Relaxed structures from a DFT study of interstitial F at the coincidence interface of NiAl(110) with Ru(0001)

They can include metastable forms and reference structures, such as a clean host or a free molecule. Learned potentials proposed many of the starting structures, and made any amorphous part.

A periodic cell (Al56FNi56Ru60), relaxed in r2SCAN with the first 31 atoms held:
173
Lattice="0 8.0993 0 -11.4542 -4.0497 0 -1.27 0 22.9982" pbc="T T T"
Ru -9.828 -2.694 18.972
Ru -12.131 -1.323 18.952
Ru -7.493 -1.332 18.971
Ru -9.79 0.001 18.965
Ru -5.289 0.001 19.039
Ru -12.131 1.324 18.952
Ru -7.493 1.334 18.971
Ru -2.93 1.272 18.964
Ru -9.828 2.695 18.972
Ru -5.188 2.766 18.962
Ru -12.036 4.05 19.011
Ru -7.566 4.05 18.987
Ru -5.188 5.334 18.962
Ru -2.93 6.829 18.964
Ru -2.924 4.05 19.089
Al -11.429 -2.161 21.174
Al -8.602 -2.043 21.175
Ni -7.287 0.001 21.225
Ni -4.118 0.001 21.246
Ni -1.669 0.001 21.24
Al -5.777 1.871 21.181
Al -8.602 2.044 21.175
Al -11.429 2.162 21.174
Al -2.874 2.252 21.186
Ni -9.928 4.05 21.223
Ni -4.55 4.05 21.21
Ni -1.196 4.05 21.193
Al -2.874 5.849 21.186
Al -5.777 6.229 21.181
Ni -10.062 0.001 21.402
Ni -7.091 4.05 21.38
Ni -8.781 -2.041 0.232
Ni -5.903 -1.997 0.236
Al -4.461 0.006 0.21
Ni -5.902 2.013 0.229
Ni -3.049 2.042 0.201
Ni -0.19 2.043 0.201
Ni -8.779 2.056 0.229
Al -10.234 4.056 0.196
Al -1.622 4.056 0.215
Ni -3.045 6.073 0.205
Ni -0.195 6.073 0.201
Al -10.222 0.01 0.295
Al -7.341 0.008 0.273
Al -1.624 0.011 0.296
Al -7.328 4.059 0.258
Al -4.467 4.061 0.312
Ni -5.909 0.017 2.247
Al -10.226 2.045 2.248
Ni -8.787 4.066 2.242
Al -10.223 -2.013 2.253
Al -7.35 -2.009 2.269
Ni -8.784 0.018 2.276
Ni -3.074 0.017 2.267
Ni -0.194 0.017 2.26
Al -7.349 2.042 2.263
Al -4.49 2.039 2.265
Al -1.635 2.043 2.253
Ni -5.921 4.07 2.292
Ni -3.056 4.066 2.284
Ni -0.217 4.065 2.268
Al -4.489 6.093 2.272
Al -1.635 6.089 2.256
Ni -11.664 -2.006 4.274
Ni -8.794 -2.003 4.283
Ni -5.937 -2.007 4.316
Al -10.233 0.02 4.272
Al -7.36 0.018 4.284
Al -4.511 0.019 4.291
Al -1.641 0.02 4.272
Ni -11.66 2.045 4.279
Ni -8.8 2.043 4.269
Ni -5.932 2.041 4.293
Ni -3.081 2.044 4.29
Al -10.222 4.071 4.263
Al -7.363 4.069 4.301
Al -4.512 4.068 4.318
Al -1.647 4.071 4.285
Ni -3.079 6.096 4.299
Al -10.245 -2 6.301
Al -7.392 -1.999 6.331
Ni -11.674 0.027 6.28
Ni -8.825 0.021 6.288
Ni -5.954 -0.003 6.323
Ni -3.072 0.021 6.288
Al -7.412 2.049 6.289
Al -4.512 2.049 6.332
Al -10.235 2.056 6.307
Al -1.64 2.052 6.296
Ni -11.648 4.073 6.269
Ni -8.833 4.083 6.291
Ni -3.068 4.075 6.322
Al -4.518 6.102 6.336
Al -1.639 6.097 6.303
Ni -5.954 4.07 6.402
Al -1.614 0.035 8.244
Ni -6.078 1.892 8.22
Ni -11.67 -1.991 8.345
Al -10.286 0.048 8.261
Al -7.47 0.027 8.342
Al -4.468 0.041 8.325
Ni -11.658 2.072 8.349
Ni -3.028 2.071 8.339
Al -10.263 4.089 8.344
Al -7.444 4.12 8.325
Al -4.474 4.134 8.339
Al -1.632 4.086 8.334
Ni -3.052 6.098 8.347
Ni -8.877 -1.977 8.38
Ni -5.993 -1.941 8.388
Ni -8.82 2.088 8.396
F -5.367 3.265 9.8
Ni -2.895 0.02 10.232
Ni -11.635 0.04 10.337
Ni -5.822 0.043 10.312
Al -10.304 -2.196 10.394
Ni -9.29 0.108 10.38
Al -1.662 2.192 10.388
Al -10.288 2.305 10.413
Ni -11.894 4.093 10.363
Ni -8.711 4.082 10.361
Ni -2.987 4.122 10.4
Al -1.64 5.996 10.375
Al -4.422 6.219 10.406
Al -7.647 -1.493 10.494
Al -7.492 1.772 10.472
Al -4.39 1.869 10.511
Ni -6.372 4.819 10.566
Ru -10.487 4.063 12.546
Ru -5.93 -1.392 12.577
Ru -10.539 -1.264 12.628
Ru -8.187 0.019 12.629
Ru -3.703 -0.004 12.595
Ru -10.537 1.284 12.625
Ru -1.343 1.295 12.647
Ru -5.932 1.361 12.62
Ru -8.254 2.758 12.623
Ru -1.382 4.056 12.589
Ru -8.231 5.35 12.61
Ru -3.62 5.38 12.642
Ru -3.603 2.731 12.662
Ru -5.928 4.031 12.742
Ru -1.338 6.817 12.65
Ru -9.781 -2.688 14.722
Ru -7.482 -1.351 14.733
Ru -12.075 -1.349 14.717
Ru -9.751 0.005 14.744
Ru -5.213 -0.007 14.738
Ru -2.906 1.335 14.728
Ru -12.074 1.355 14.72
Ru -7.483 1.36 14.745
Ru -9.786 2.701 14.729
Ru -7.488 4.049 14.741
Ru -2.911 6.764 14.72
Ru -5.176 2.681 14.772
Ru -12.048 4.052 14.784
Ru -2.909 4.056 14.79
Ru -5.186 5.393 14.75
Ru -3.699 -0.002 16.839
Ru -10.524 4.052 16.842
Ru -1.382 4.051 16.822
Ru -5.958 -1.355 16.863
Ru -10.549 -1.34 16.874
Ru -8.246 -0.002 16.878
Ru -10.549 1.341 16.875
Ru -5.957 1.345 16.869
Ru -1.375 1.342 16.883
Ru -8.261 2.699 16.868
Ru -3.654 2.695 16.889
Ru -5.981 4.043 16.89
Ru -8.258 5.399 16.868
Ru -3.656 5.406 16.887
Ru -1.379 6.757 16.88

A slab (Al56FNi56Ru60), relaxed in r2SCAN with the first 31 atoms held:
173
Lattice="0 8.0993 0 -11.4542 -4.0497 0 0 0 33.82" pbc="T T F"
Ru -9.828 -2.691 12.832
Ru -7.493 -1.33 12.831
Ru -9.79 0.003 12.825
Ru -7.493 1.337 12.831
Ru -2.93 1.274 12.824
Ru -9.828 2.698 12.832
Ru -0.677 2.729 12.812
Ru -5.188 2.769 12.822
Ru -7.566 4.053 12.847
Ru -5.188 5.337 12.822
Ru -0.677 5.376 12.812
Ru -2.93 6.832 12.824
Ru -5.289 0.003 12.898
Ru -0.582 0.003 12.871
Ru -2.924 4.053 12.949
Al -11.429 -2.158 15.034
Al -8.602 -2.04 15.035
Al -5.777 -1.868 15.041
Al -5.777 1.874 15.041
Al -8.602 2.047 15.035
Al -11.429 2.165 15.034
Al -2.874 2.255 15.046
Al -2.874 5.851 15.046
Ni -7.287 0.003 15.085
Ni -4.118 0.003 15.106
Ni -1.669 0.003 15.1
Ni -9.928 4.053 15.083
Ni -4.55 4.053 15.07
Ni -1.196 4.053 15.053
Ni -7.091 4.053 15.24
Ni -10.062 0.003 15.262
Ru -8.252 -2.699 6.513
Ru -5.961 -1.35 6.513
Ru -10.545 -1.343 6.512
Ru -8.248 0.007 6.511
Ru -3.679 0.006 6.515
Ru -10.544 1.35 6.512
Ru -5.961 1.357 6.514
Ru -1.382 1.356 6.515
Ru -8.253 2.706 6.512
Ru -3.672 2.698 6.515
Ru -10.537 4.055 6.505
Ru -5.963 4.056 6.519
Ru -1.384 4.056 6.509
Ru -3.672 5.41 6.515
Ru -1.383 6.751 6.515
Ru -9.795 -2.693 8.586
Ru -7.506 -1.347 8.592
Ru -9.793 0.003 8.574
Ru -5.219 0.003 8.579
Ru -0.631 0.003 8.587
Ru -7.506 1.354 8.593
Ru -2.922 1.354 8.585
Ru -9.795 2.699 8.586
Ru -5.214 2.706 8.592
Ru -0.631 2.7 8.581
Ru -7.505 4.053 8.574
Ru -2.928 4.053 8.588
Ru -5.214 5.4 8.594
Ru -0.631 5.406 8.581
Ru -2.923 6.753 8.584
Ru -8.268 -2.7 10.733
Ru -10.56 -1.337 10.742
Ru -5.968 -1.349 10.73
Ru -8.264 0.003 10.732
Ru -3.708 0.003 10.7
Ru -10.56 1.343 10.741
Ru -1.39 1.346 10.745
Ru -5.967 1.355 10.729
Ru -8.268 2.707 10.734
Ru -3.672 2.702 10.743
Ru -10.546 4.053 10.699
Ru -5.995 4.053 10.741
Ru -1.402 4.053 10.68
Ru -3.672 5.404 10.742
Ru -1.39 6.76 10.746
Ni -10.041 -2.045 17.097
Ni -7.16 -2.002 17.099
Al -8.601 0.002 17.135
Al -5.717 0.003 17.073
Al -0.038 0.003 17.057
Ni -7.16 2.008 17.093
Ni -4.301 2.038 17.063
Ni -1.449 2.038 17.064
Ni -10.041 2.052 17.091
Al -8.59 4.054 17.119
Al -2.874 4.053 17.075
Ni -4.301 6.068 17.069
Ni -1.45 6.068 17.064
Al -2.88 0.003 17.158
Al -5.723 4.054 17.171
Al -0.026 4.053 17.157
Al -8.601 -2.022 19.135
Al -5.732 -2.019 19.135
Ni -10.038 0.003 19.14
Ni -7.156 0.004 19.114
Ni -4.313 0.003 19.134
Ni -1.438 0.003 19.125
Al -8.603 2.028 19.125
Al -5.73 2.026 19.124
Al -2.872 2.029 19.12
Al -0.016 2.025 19.127
Ni -10.044 4.053 19.102
Ni -7.17 4.052 19.144
Ni -4.289 4.053 19.137
Ni -1.457 4.053 19.135
Al -2.876 6.077 19.126
Al -0.02 6.081 19.121
Ni -10.038 2.025 21.143
Ni -7.17 2.031 21.141
Ni -4.302 2.028 21.148
Ni -10.033 -2.018 21.166
Ni -7.17 -2.025 21.175
Al -8.599 0.002 21.152
Al -5.739 0.002 21.156
Al -2.872 0.002 21.153
Al -0.01 0.004 21.151
Ni -1.442 2.027 21.157
Al -8.61 4.054 21.151
Al -5.734 4.055 21.157
Al -2.872 4.054 21.163
Al -0.016 4.052 21.157
Ni -4.306 6.079 21.173
Ni -1.444 6.08 21.155
Al -8.595 -2.021 23.196
Al -5.746 -2.021 23.198
Ni -10.037 0.001 23.192
Ni -7.171 0.003 23.187
Ni -4.303 0.001 23.189
Ni -1.441 0.003 23.195
Al -8.607 2.028 23.156
Al -5.734 2.028 23.158
Al -2.869 2.027 23.172
Al -0.011 2.028 23.182
Ni -10.038 4.055 23.188
Ni -7.173 4.054 23.187
Ni -4.301 4.056 23.193
Ni -1.442 4.053 23.202
Al -2.874 6.079 23.184
Al -0.016 6.078 23.169
Ni -7.171 2.029 25.134
Ni -10.034 -2.02 25.2
Al -8.61 0.004 25.195
Al -5.731 0.004 25.196
Al -2.874 0.003 25.211
Al -0.011 0.004 25.212
Ni -10.042 2.027 25.163
Ni -4.298 2.029 25.163
Ni -1.441 2.029 25.199
Al -8.611 4.053 25.195
Al -5.731 4.052 25.194
Al -2.874 4.054 25.216
Al -0.01 4.053 25.214
Ni -4.307 6.078 25.202
Ni -1.444 6.078 25.198
Ni -7.171 -2.022 25.287
Ni -7.173 0.098 27.049
Ni -7.17 3.959 27.048
Ni -10.021 -0.01 27.12
Ni -4.315 -0.009 27.118
Ni -1.444 0.004 27.126
Ni -10.023 4.066 27.118
Ni -4.321 4.067 27.12
Ni -1.441 4.053 27.127
Al -8.629 2.029 27.3
Al -5.712 2.028 27.298
Al -2.887 2.029 27.309
Al 0 2.028 27.323
Al -2.885 6.078 27.322
Al 0.001 6.079 27.31
Al -8.578 -2.022 27.417
Al -5.764 -2.021 27.417
F -7.169 -2.015 28.713

A slab (Al56FNi56Ru60), relaxed in r2SCAN with the first 31 atoms held:
173
Lattice="0 8.0993 0 -11.4542 -4.0497 0 0 0 33.82" pbc="T T F"
Ru -9.828 -2.691 12.832
Ru -7.493 -1.33 12.831
Ru -9.79 0.003 12.825
Ru -7.493 1.337 12.831
Ru -2.93 1.274 12.824
Ru -9.828 2.698 12.832
Ru -0.677 2.729 12.812
Ru -5.188 2.769 12.822
Ru -7.566 4.053 12.847
Ru -5.188 5.337 12.822
Ru -0.677 5.376 12.812
Ru -2.93 6.832 12.824
Ru -5.289 0.003 12.898
Ru -0.582 0.003 12.871
Ru -2.924 4.053 12.949
Al -11.429 -2.158 15.034
Al -8.602 -2.04 15.035
Al -5.777 -1.868 15.041
Al -5.777 1.874 15.041
Al -8.602 2.047 15.035
Al -11.429 2.165 15.034
Al -2.874 2.255 15.046
Al -2.874 5.851 15.046
Ni -7.287 0.003 15.085
Ni -4.118 0.003 15.106
Ni -1.669 0.003 15.1
Ni -9.928 4.053 15.083
Ni -4.55 4.053 15.07
Ni -1.196 4.053 15.053
Ni -7.091 4.053 15.24
Ni -10.062 0.003 15.262
Ru -8.252 -2.699 6.512
Ru -5.961 -1.35 6.513
Ru -10.545 -1.343 6.512
Ru -8.248 0.007 6.511
Ru -3.679 0.006 6.515
Ru -10.545 1.35 6.512
Ru -5.961 1.357 6.514
Ru -1.382 1.356 6.515
Ru -8.253 2.706 6.512
Ru -3.672 2.698 6.515
Ru -10.538 4.055 6.505
Ru -5.963 4.056 6.519
Ru -1.384 4.055 6.508
Ru -3.673 5.41 6.515
Ru -1.383 6.751 6.515
Ru -9.795 -2.693 8.586
Ru -7.506 -1.347 8.592
Ru -9.793 0.003 8.574
Ru -5.219 0.003 8.579
Ru -0.631 0.003 8.587
Ru -7.506 1.354 8.593
Ru -2.922 1.354 8.585
Ru -9.795 2.699 8.586
Ru -5.214 2.706 8.591
Ru -0.631 2.7 8.581
Ru -7.505 4.053 8.574
Ru -2.928 4.053 8.588
Ru -5.214 5.4 8.594
Ru -0.631 5.406 8.581
Ru -2.923 6.753 8.584
Ru -8.268 -2.701 10.733
Ru -10.56 -1.337 10.742
Ru -5.967 -1.349 10.73
Ru -8.264 0.003 10.732
Ru -3.708 0.003 10.7
Ru -10.56 1.343 10.741
Ru -1.39 1.345 10.745
Ru -5.967 1.355 10.729
Ru -8.268 2.707 10.734
Ru -3.672 2.702 10.743
Ru -10.546 4.053 10.699
Ru -5.995 4.053 10.741
Ru -1.402 4.053 10.68
Ru -3.672 5.404 10.742
Ru -1.39 6.76 10.745
Ni -10.042 -2.044 17.097
Ni -7.162 -2 17.099
Al -8.602 0.004 17.135
Al -5.716 0.004 17.073
Al -0.038 0.005 17.057
Ni -7.159 2.01 17.094
Ni -4.3 2.039 17.069
Ni -1.448 2.04 17.067
Ni -10.041 2.053 17.089
Al -8.591 4.055 17.119
Al -2.873 4.054 17.075
Ni -4.3 6.07 17.065
Ni -1.449 6.069 17.059
Al -2.878 0.006 17.158
Al -5.722 4.055 17.171
Al -0.025 4.054 17.157
Al -8.606 -2.019 19.135
Al -5.732 -2.016 19.128
Ni -10.04 0.007 19.141
Ni -7.157 0.007 19.113
Ni -4.31 0.007 19.133
Ni -1.435 0.007 19.126
Al -8.602 2.032 19.125
Al -5.729 2.029 19.129
Al -2.869 2.032 19.129
Al -0.018 2.028 19.132
Ni -10.046 4.056 19.103
Ni -7.171 4.057 19.143
Ni -4.286 4.056 19.137
Ni -1.455 4.057 19.136
Al -2.873 6.08 19.118
Al -0.018 6.085 19.117
Ni -10.039 2.029 21.14
Ni -7.172 2.036 21.149
Ni -1.438 6.084 21.142
Ni -10.039 -2.013 21.177
Ni -7.175 -2.02 21.157
Al -8.601 0.006 21.153
Al -5.739 0.007 21.152
Al -2.869 0.009 21.153
Al -0.007 0.009 21.153
Ni -4.298 2.032 21.161
Ni -1.437 2.031 21.181
Al -8.613 4.059 21.151
Al -5.734 4.057 21.154
Al -2.868 4.056 21.163
Al -0.014 4.056 21.159
Ni -4.3 6.083 21.153
Al -8.615 -2.016 23.192
Al -5.735 -2.017 23.166
Ni -10.04 0.008 23.199
Ni -7.172 0.005 23.183
Ni -4.304 0.012 23.182
Ni -1.433 0.01 23.195
Al -8.601 2.033 23.158
Al -5.741 2.033 23.166
Al -2.86 2.033 23.196
Al -0.01 2.033 23.213
Ni -10.04 4.06 23.195
Ni -7.174 4.062 23.185
Ni -4.302 4.055 23.187
Ni -1.434 4.057 23.201
Al -2.874 6.083 23.161
Al -0.01 6.083 23.166
Ni -7.16 -2.017 25.174
Al -8.593 0.006 25.192
Al -5.738 0.009 25.199
Al -2.881 0.012 25.192
Al -0.01 -0.001 25.23
Ni -10.019 2.033 25.154
Ni -7.172 2.034 25.177
Ni -4.317 2.034 25.175
Al -8.594 4.062 25.193
Al -5.738 4.059 25.198
Al -2.882 4.055 25.197
Al -0.009 4.069 25.232
Ni -4.304 6.083 25.178
Ni -1.455 6.083 25.154
Ni -10.056 -2.015 25.267
Ni -1.417 2.035 25.27
Ni -9.984 0.022 27.096
Ni -7.166 0.013 27.111
Ni -4.309 0.005 27.11
Ni -1.489 -0.004 27.095
Ni -9.986 4.045 27.095
Ni -7.163 4.055 27.112
Ni -4.314 4.062 27.114
Ni -1.487 4.072 27.097
Al -8.563 -2.016 27.302
Al -5.735 -2.014 27.301
Al -8.594 2.034 27.311
Al -5.741 2.032 27.302
Al -2.912 2.034 27.302
Al -2.88 6.083 27.311
Al -0.01 6.084 27.279
Al -0.009 2.034 27.554
F -0.011 2.032 29.235

A slab (Al56FNi56Ru60), relaxed in r2SCAN with the first 31 atoms held:
173
Lattice="0 8.0993 0 -11.4542 -4.0497 0 0 0 33.82" pbc="T T F"
Ru -9.828 -2.691 12.832
Ru -7.493 -1.33 12.831
Ru -9.79 0.003 12.825
Ru -7.493 1.337 12.831
Ru -2.93 1.274 12.824
Ru -9.828 2.698 12.832
Ru -0.677 2.729 12.812
Ru -5.188 2.769 12.822
Ru -7.566 4.053 12.847
Ru -5.188 5.337 12.822
Ru -0.677 5.376 12.812
Ru -2.93 6.832 12.824
Ru -5.289 0.003 12.898
Ru -0.582 0.003 12.871
Ru -2.924 4.053 12.949
Al -11.429 -2.158 15.034
Al -8.602 -2.04 15.035
Al -5.777 -1.868 15.041
Al -5.777 1.874 15.041
Al -8.602 2.047 15.035
Al -11.429 2.165 15.034
Al -2.874 2.255 15.046
Al -2.874 5.851 15.046
Ni -7.287 0.003 15.085
Ni -4.118 0.003 15.106
Ni -1.669 0.003 15.1
Ni -9.928 4.053 15.083
Ni -4.55 4.053 15.07
Ni -1.196 4.053 15.053
Ni -7.091 4.053 15.24
Ni -10.062 0.003 15.262
Ru -8.252 -2.699 6.512
Ru -5.961 -1.35 6.513
Ru -10.545 -1.343 6.512
Ru -8.248 0.007 6.511
Ru -3.679 0.006 6.515
Ru -10.544 1.35 6.512
Ru -5.961 1.357 6.514
Ru -1.382 1.356 6.515
Ru -8.252 2.706 6.512
Ru -3.672 2.698 6.514
Ru -10.537 4.055 6.504
Ru -5.963 4.056 6.519
Ru -1.384 4.056 6.508
Ru -3.672 5.409 6.515
Ru -1.382 6.751 6.515
Ru -9.795 -2.693 8.586
Ru -7.506 -1.347 8.592
Ru -9.793 0.003 8.574
Ru -5.219 0.003 8.579
Ru -0.631 0.003 8.587
Ru -7.506 1.354 8.593
Ru -2.922 1.354 8.585
Ru -9.795 2.699 8.586
Ru -5.214 2.706 8.591
Ru -0.631 2.7 8.581
Ru -7.505 4.053 8.574
Ru -2.928 4.053 8.588
Ru -5.214 5.4 8.594
Ru -0.631 5.406 8.581
Ru -2.923 6.753 8.584
Ru -8.268 -2.7 10.733
Ru -10.56 -1.337 10.741
Ru -5.967 -1.349 10.73
Ru -8.264 0.003 10.732
Ru -3.708 0.003 10.7
Ru -10.56 1.343 10.741
Ru -1.39 1.345 10.745
Ru -5.967 1.355 10.729
Ru -8.268 2.707 10.734
Ru -3.672 2.702 10.743
Ru -10.546 4.053 10.699
Ru -5.995 4.053 10.741
Ru -1.402 4.053 10.681
Ru -3.672 5.404 10.742
Ru -1.39 6.76 10.745
Ni -10.041 -2.046 17.09
Ni -7.159 -2.003 17.094
Al -8.601 0.002 17.135
Al -5.716 0.002 17.074
Al -0.038 0.001 17.057
Ni -7.162 2.007 17.099
Ni -4.301 2.036 17.065
Ni -1.449 2.037 17.059
Ni -10.041 2.051 17.097
Al -8.591 4.052 17.119
Al -2.873 4.052 17.075
Ni -4.299 6.067 17.069
Ni -1.449 6.067 17.067
Al -2.879 0.001 17.159
Al -5.722 4.052 17.171
Al -0.025 4.053 17.157
Al -8.602 -2.024 19.124
Al -5.728 -2.022 19.129
Ni -10.04 0.001 19.141
Ni -7.158 0.001 19.114
Ni -4.31 0.001 19.134
Ni -1.435 0.001 19.125
Al -8.606 2.026 19.135
Al -5.732 2.023 19.129
Al -2.873 2.027 19.118
Al -0.018 2.022 19.117
Ni -10.046 4.051 19.103
Ni -7.172 4.05 19.143
Ni -4.286 4.05 19.137
Ni -1.455 4.051 19.136
Al -2.869 6.075 19.129
Al -0.017 6.079 19.132
Ni -10.038 -2.022 21.139
Ni -7.173 -2.028 21.148
Ni -1.438 2.023 21.144
Al -8.601 0.002 21.153
Al -5.739 0 21.153
Al -2.869 -0.001 21.153
Al -0.008 -0.001 21.153
Ni -10.04 2.022 21.178
Ni -7.175 2.028 21.159
Ni -4.3 2.024 21.152
Al -8.613 4.048 21.151
Al -5.734 4.05 21.154
Al -2.868 4.051 21.163
Al -0.014 4.051 21.159
Ni -4.298 6.075 21.162
Ni -1.437 6.076 21.18
Al -8.601 -2.025 23.158
Al -5.741 -2.026 23.166
Ni -10.039 0.001 23.199
Ni -7.172 0.003 23.184
Ni -4.303 -0.004 23.183
Ni -1.433 -0.001 23.195
Al -8.614 2.024 23.192
Al -5.735 2.024 23.166
Al -2.874 2.024 23.162
Al -0.01 2.024 23.167
Ni -10.04 4.048 23.196
Ni -7.174 4.046 23.184
Ni -4.303 4.053 23.186
Ni -1.434 4.05 23.202
Al -2.86 6.074 23.196
Al -0.01 6.074 23.213
Ni -10.018 -2.026 25.155
Ni -7.172 -2.027 25.176
Al -8.593 0.002 25.193
Al -5.738 -0.002 25.198
Al -2.881 -0.005 25.192
Al -0.01 0.009 25.23
Ni -7.159 2.024 25.175
Ni -4.304 2.023 25.177
Ni -1.455 2.023 25.156
Al -8.594 4.045 25.193
Al -5.738 4.048 25.199
Al -0.01 4.038 25.232
Al -2.882 4.051 25.196
Ni -4.316 6.073 25.176
Ni -10.057 2.022 25.269
Ni -1.417 6.073 25.269
Ni -9.984 -0.016 27.097
Ni -7.164 -0.006 27.112
Ni -4.311 0.001 27.111
Ni -1.49 0.011 27.095
Ni -4.313 4.043 27.113
Ni -1.489 4.034 27.098
Ni -9.985 4.06 27.095
Ni -7.164 4.051 27.112
Al -8.594 -2.028 27.312
Al -5.741 -2.027 27.302
Al -8.563 2.023 27.302
Al -5.735 2.022 27.302
Al -2.881 2.022 27.311
Al -0.01 2.022 27.28
Al -2.911 6.072 27.301
Al -0.01 6.072 27.554
F -0.009 6.074 29.235

A slab (Al56FNi56Ru60), relaxed in r2SCAN with the first 31 atoms held:
173
Lattice="0 8.0993 0 -11.4542 -4.0497 0 0 0 33.82" pbc="T T F"
Ru -9.828 -2.691 12.832
Ru -7.493 -1.33 12.831
Ru -9.79 0.003 12.825
Ru -7.493 1.337 12.831
Ru -2.93 1.274 12.824
Ru -9.828 2.698 12.832
Ru -0.677 2.729 12.812
Ru -5.188 2.769 12.822
Ru -7.566 4.053 12.847
Ru -5.188 5.337 12.822
Ru -0.677 5.376 12.812
Ru -2.93 6.832 12.824
Ru -5.289 0.003 12.898
Ru -0.582 0.003 12.871
Ru -2.924 4.053 12.949
Al -11.429 -2.158 15.034
Al -8.602 -2.04 15.035
Al -5.777 -1.868 15.041
Al -5.777 1.874 15.041
Al -8.602 2.047 15.035
Al -11.429 2.165 15.034
Al -2.874 2.255 15.046
Al -2.874 5.851 15.046
Ni -7.287 0.003 15.085
Ni -4.118 0.003 15.106
Ni -1.669 0.003 15.1
Ni -9.928 4.053 15.083
Ni -4.55 4.053 15.07
Ni -1.196 4.053 15.053
Ni -7.091 4.053 15.24
Ni -10.062 0.003 15.262
F -11.331 2.698 4.864
Ru -8.243 -2.7 6.514
Ru -10.547 -1.346 6.51
Ru -5.965 -1.35 6.512
Ru -8.239 0.003 6.512
Ru -3.681 0.008 6.518
Ru -10.548 1.35 6.504
Ru -5.958 1.352 6.513
Ru -1.399 1.38 6.522
Ru -8.225 2.704 6.517
Ru -3.679 2.694 6.516
Ru -1.403 4.027 6.515
Ru -10.537 4.054 6.495
Ru -5.959 4.058 6.518
Ru -3.675 5.402 6.516
Ru -1.373 6.751 6.51
Ru -9.794 -2.689 8.567
Ru -7.505 -1.347 8.588
Ru -9.794 -0.003 8.556
Ru -5.217 0.003 8.579
Ru -0.631 0.008 8.596
Ru -7.507 1.354 8.592
Ru -2.923 1.351 8.588
Ru -9.79 2.698 8.592
Ru -5.216 2.705 8.596
Ru -0.631 2.7 8.58
Ru -7.505 4.051 8.572
Ru -2.929 4.053 8.588
Ru -5.212 5.399 8.593
Ru -0.632 5.401 8.587
Ru -2.926 6.75 8.57
Ru -8.27 -2.7 10.734
Ru -10.558 -1.337 10.747
Ru -5.967 -1.349 10.73
Ru -8.266 0.002 10.734
Ru -3.706 0.001 10.702
Ru -10.558 1.339 10.737
Ru -1.39 1.345 10.745
Ru -5.968 1.353 10.731
Ru -8.268 2.707 10.734
Ru -3.673 2.701 10.746
Ru -10.542 4.056 10.696
Ru -5.996 4.054 10.743
Ru -1.402 4.053 10.681
Ru -3.67 5.404 10.744
Ru -1.393 6.758 10.739
Ni -10.042 -2.045 17.094
Ni -7.161 -2.003 17.095
Al -8.601 0.002 17.136
Al -5.717 0.002 17.073
Al -0.039 0.003 17.057
Ni -7.161 2.007 17.096
Ni -4.301 2.037 17.065
Ni -1.45 2.038 17.064
Ni -10.041 2.051 17.094
Al -8.591 4.053 17.118
Al -2.875 4.052 17.076
Ni -4.3 6.068 17.066
Ni -1.449 6.067 17.062
Al -2.88 0.003 17.159
Al -5.723 4.052 17.171
Al -0.026 4.052 17.157
Al -8.602 -2.023 19.129
Al -5.731 -2.021 19.128
Ni -10.038 0.002 19.141
Ni -7.157 0.001 19.114
Ni -4.313 0.001 19.135
Ni -1.438 0.002 19.125
Al -8.602 2.027 19.129
Al -5.731 2.024 19.128
Al -2.875 2.027 19.123
Al -0.019 2.023 19.124
Ni -10.045 4.052 19.102
Ni -7.17 4.051 19.145
Ni -4.29 4.051 19.139
Ni -1.458 4.052 19.136
Al -2.875 6.075 19.123
Al -0.019 6.08 19.123
Ni -10.036 -2.021 21.153
Ni -7.171 -2.027 21.155
Al -8.598 0.001 21.153
Al -5.741 0.001 21.157
Al -2.874 0.001 21.153
Al -0.009 0.001 21.151
Ni -10.037 2.022 21.153
Ni -7.171 2.029 21.156
Ni -4.305 2.025 21.159
Ni -1.444 2.024 21.157
Al -8.61 4.05 21.152
Al -5.736 4.051 21.159
Al -2.874 4.05 21.164
Al -0.015 4.05 21.157
Ni -4.305 6.076 21.16
Ni -1.444 6.077 21.156
Al -8.604 -2.025 23.172
Al -5.74 -2.025 23.175
Ni -10.035 -0.001 23.195
Ni -7.172 -0.001 23.192
Ni -4.308 -0.001 23.192
Ni -1.442 0 23.19
Al -8.604 2.024 23.172
Al -5.74 2.025 23.175
Al -2.875 2.024 23.176
Al -0.012 2.024 23.174
Ni -10.035 4.049 23.191
Ni -7.174 4.049 23.193
Ni -4.306 4.05 23.195
Ni -1.443 4.049 23.197
Al -2.875 6.075 23.176
Al -0.012 6.074 23.174
Ni -10.034 -2.025 25.184
Ni -7.172 -2.026 25.184
Al -8.603 -0.001 25.212
Al -5.74 -0.001 25.212
Al -2.875 -0.001 25.21
Al -0.012 -0.001 25.212
Ni -10.035 2.023 25.184
Ni -7.172 2.025 25.184
Ni -4.308 2.024 25.184
Ni -1.443 2.024 25.186
Al -8.604 4.049 25.212
Al -5.74 4.049 25.212
Al -2.876 4.049 25.215
Al -0.011 4.049 25.213
Ni -4.308 6.074 25.185
Ni -1.443 6.074 25.184
Ni -10.034 -0.001 27.126
Ni -7.173 -0.001 27.124
Ni -4.306 -0.001 27.123
Ni -1.445 -0.001 27.124
Ni -10.035 4.049 27.123
Ni -7.171 4.049 27.124
Ni -4.311 4.049 27.126
Ni -1.442 4.049 27.126
Al -8.603 -2.026 27.307
Al -5.74 -2.025 27.306
Al -8.603 2.024 27.307
Al -5.74 2.023 27.306
Al -2.876 2.024 27.306
Al -0.012 2.023 27.307
Al -2.876 6.073 27.306
Al -0.012 6.074 27.307
